Relaxed point defects in Gd3FeO6 (Cmc21)

Each is one defect in a periodic cell, named by the atoms that it adds and removes. Nearby atoms may have rearranged, and its site needn't be the most stable one. Unless it was free, the lattice is the bulk crystal's, which may come from another functional.

One interstitial O atom (Fe6Gd18O37, net moment 56 μB), relaxed in r2SCAN with the lattice free:
61
Lattice="-8.9953 -0.0238 0.0121 -13.4707 5.5844 -5.4673 26.919 -22.4457 5.4113" pbc="T T T"
O -14.853 2.911 -4.07
O -12.036 2.917 -4.119
O -17.963 3.133 -4.11
O -10.417 0.116 -4.01
O -7.521 0.142 -3.986
Gd -9.005 -1.221 -2.774
Gd -1.716 -4.489 -2.519
Gd -7.238 -4.432 -2.487
Gd -6.155 1.134 -2.49
Gd -11.715 1.156 -2.51
Fe -4.448 -2.2 -2.327
O 4.497 -8.892 -1.473
O -0.006 -6.092 -1.525
O -0.002 -3.231 -1.463
O -4.414 -0.486 -1.525
O -1.433 -8.577 -1.418
O 1.382 -8.589 -1.378
O -5.865 -2.966 -1.351
O -1.491 -11.438 -1.262
O 1.418 -11.418 -1.255
O -5.937 -5.828 -1.256
O -3.056 -5.823 -1.25
O -3.048 -2.993 -1.346
O -7.63 -0.313 -1.302
O -10.416 -0.197 -1.239
O 7.284 -15.551 -0.275
Gd 4.537 -15.76 -0.058
Gd -0.019 -10.102 -0.025
Gd -4.489 -4.492 -0.012
Gd 2.652 -12.557 0.192
Gd -1.741 -6.828 0.242
Gd 1.719 -6.822 0.219
Gd -2.714 -1.191 0.236
Gd -6.21 -1.099 0.211
Fe 8.725 -14.804 0.326
Gd 6.195 -12.384 0.267
Fe 4.491 -9.122 0.388
Fe 0.023 -3.46 0.405
O 10.194 -13.997 1.189
O 4.45 -13.709 1.248
O 4.527 -10.824 1.216
O 0.007 -5.179 1.231
O 9.045 -16.446 1.321
O 3.058 -8.342 1.336
O 5.89 -8.291 1.345
O -0.003 -8.076 1.288
O 12.052 -16.673 1.416
O 14.856 -16.752 1.514
O 7.554 -13.816 1.494
O 10.424 -11.121 1.466
O 7.539 -11.031 1.47
Gd 13.449 -18.031 2.704
Gd 8.963 -12.406 2.711
Gd 10.708 -15.657 2.883
Gd 16.184 -15.635 2.944
Fe 17.945 -18.929 3.066
Fe 13.458 -13.375 3.104
O 19.307 -19.633 3.874
O 13.624 -19.981 4.022
O 16.592 -19.811 4.005
O 17.92 -17.374 3.984
